Relaxed structures from a DFT study of an NbOI2-type monolayer of NbOBr2; at -2% strain along the halogen-bridged axis with the other axis held

They can include metastable forms, forms that only their symmetry keeps from distorting, and reference structures, such as a clean host or a free molecule. Many lattices were held, and may come from another functional.

A free-standing sheet (4 Br, 2 Nb and 2 O atoms), relaxed in r2SCAN+rVV10:
8
Lattice="3.8692 0 0 0 6.8588 0 0 0 19" pbc="T T F"
Br 0.049 0 7.383
Br 0.049 3.429 7.683
Nb 0.049 1.481 9.5
O 1.984 1.53 9.5
O 1.984 5.329 9.5
Nb 0.049 5.378 9.5
Br 0.049 3.429 11.317
Br 0.049 0 11.617

A free-standing sheet (4 Br, 2 Nb and 2 O atoms), relaxed in r2SCAN+rVV10:
8
Lattice="3.8692 0 0 0 6.8588 0 0 0 19" pbc="T T F"
Br 0.018 0 7.418
Br 3.86 3.429 7.721
Nb 0.15 1.48 9.533
O 1.972 1.533 9.533
O 1.972 5.326 9.532
Nb 0.151 5.378 9.533
Br 3.86 3.429 11.344
Br 0.018 0 11.648

A free-standing sheet (4 Br, 2 Nb and 2 O atoms), relaxed in r2SCAN+rVV10:
8
Lattice="3.8692 0 0 0 6.8588 0 0 0 19" pbc="T T F"
Br 0.049 0 7.381
Br 0.049 3.429 7.691
O 1.975 1.516 9.5
Nb 3.806 1.478 9.5
O 1.992 5.343 9.5
Nb 0.162 5.381 9.5
Br 0.049 3.429 11.309
Br 0.049 0 11.619

A free-standing sheet (4 Br, 2 Nb and 2 O atoms), relaxed in r2SCAN+rVV10 while held at one point of the path of reversal:
8
Lattice="3.8692 0 0 0 6.8588 0 0 0 19" pbc="T T F"
Br 0.049 0 7.414
Br 0.049 3.429 7.724
O 1.976 1.515 9.533
Nb 3.806 1.477 9.533
O 1.992 5.343 9.533
Nb 0.161 5.382 9.533
Br 0.048 3.43 11.342
Br 0.05 0.001 11.651

A free-standing sheet (4 Br, 2 Nb and 2 O atoms), relaxed in r2SCAN:
8
Lattice="3.8853 0 0 0 6.8923 0 0 0 19" pbc="T T F"
Br 0.049 0 7.384
Br 0.049 3.446 7.689
Nb 0.049 1.486 9.5
O 1.992 1.53 9.5
Nb 0.049 5.407 9.5
O 1.992 5.362 9.5
Br 0.049 3.446 11.311
Br 0.049 0 11.616

A free-standing sheet (4 Br, 2 Nb and 2 O atoms), relaxed in r2SCAN:
8
Lattice="3.8853 0 0 0 6.8923 0 0 0 19" pbc="T T F"
Br 0.015 0 7.42
Br 3.871 3.446 7.728
Nb 0.163 1.485 9.533
O 1.976 1.534 9.533
Nb 0.163 5.407 9.533
O 1.976 5.359 9.532
Br 3.871 3.446 11.337
Br 0.016 0 11.646

A free-standing sheet (4 Br, 2 Nb and 2 O atoms), relaxed in r2SCAN:
8
Lattice="3.8853 0 0 0 6.8923 0 0 0 19" pbc="T T F"
Br 0.049 0 7.382
Br 0.049 3.446 7.699
O 1.987 1.514 9.5
Nb 3.807 1.482 9.5
Nb 0.177 5.411 9.5
O 1.998 5.378 9.5
Br 0.049 3.446 11.301
Br 0.049 0 11.618

A free-standing sheet (4 Br, 2 Nb and 2 O atoms), relaxed in r2SCAN while held at one point of the path of reversal:
8
Lattice="3.8853 0 0 0 6.8923 0 0 0 19" pbc="T T F"
Br 0.05 0 7.415
Br 0.049 3.446 7.732
O 1.987 1.513 9.532
Nb 3.807 1.482 9.533
Nb 0.177 5.411 9.533
O 1.998 5.378 9.534
Br 0.049 3.446 11.334
Br 0.05 0.001 11.65

A free-standing sheet (4 Br, 2 Nb and 2 O atoms), relaxed in PBEsol:
8
Lattice="3.8636 0 0 0 6.8263 0 0 0 19" pbc="T T F"
Br 0.049 0 7.402
Br 0.049 3.413 7.694
Nb 0.049 1.48 9.5
O 1.981 1.531 9.5
Nb 0.049 5.346 9.5
O 1.981 5.295 9.5
Br 0.049 3.413 11.306
Br 0.049 0 11.598

A free-standing sheet (4 Br, 2 Nb and 2 O atoms), relaxed in PBEsol:
8
Lattice="3.8636 0 0 0 6.8263 0 0 0 19" pbc="T T F"
Br 0.019 0 7.438
Br 3.856 3.413 7.732
Nb 0.143 1.48 9.533
O 1.973 1.534 9.533
Nb 0.144 5.346 9.533
O 1.974 5.293 9.532
Br 3.856 3.413 11.333
Br 0.019 0 11.628

A free-standing sheet (4 Br, 2 Nb and 2 O atoms), relaxed in PBEsol:
8
Lattice="3.8636 0 0 0 6.8263 0 0 0 19" pbc="T T F"
Br 0.049 0 7.401
Br 0.049 3.413 7.702
O 1.969 1.516 9.5
Nb 3.809 1.477 9.5
Nb 0.153 5.349 9.5
O 1.993 5.31 9.5
Br 0.049 3.413 11.298
Br 0.049 0 11.599

A free-standing sheet (4 Br, 2 Nb and 2 O atoms), relaxed in PBEsol while held at one point of the path of reversal:
8
Lattice="3.8636 0 0 0 6.8263 0 0 0 19" pbc="T T F"
Br 0.049 0 7.434
Br 0.049 3.413 7.735
O 1.969 1.518 9.533
Nb 3.809 1.477 9.533
Nb 0.153 5.348 9.533
O 1.994 5.309 9.533
Br 0.049 3.413 11.331
Br 0.049 0 11.631

A free-standing sheet (4 Br, 2 Nb and 2 O atoms), relaxed in LDA:
8
Lattice="3.8139 0 0 0 6.7648 0 0 0 19" pbc="T T F"
Br 0.049 0 7.414
Br 0.049 3.382 7.697
Nb 0.049 1.47 9.5
O 1.955 1.538 9.5
O 1.956 5.226 9.5
Nb 0.048 5.295 9.5
Br 0.049 3.382 11.303
Br 0.049 0 11.586
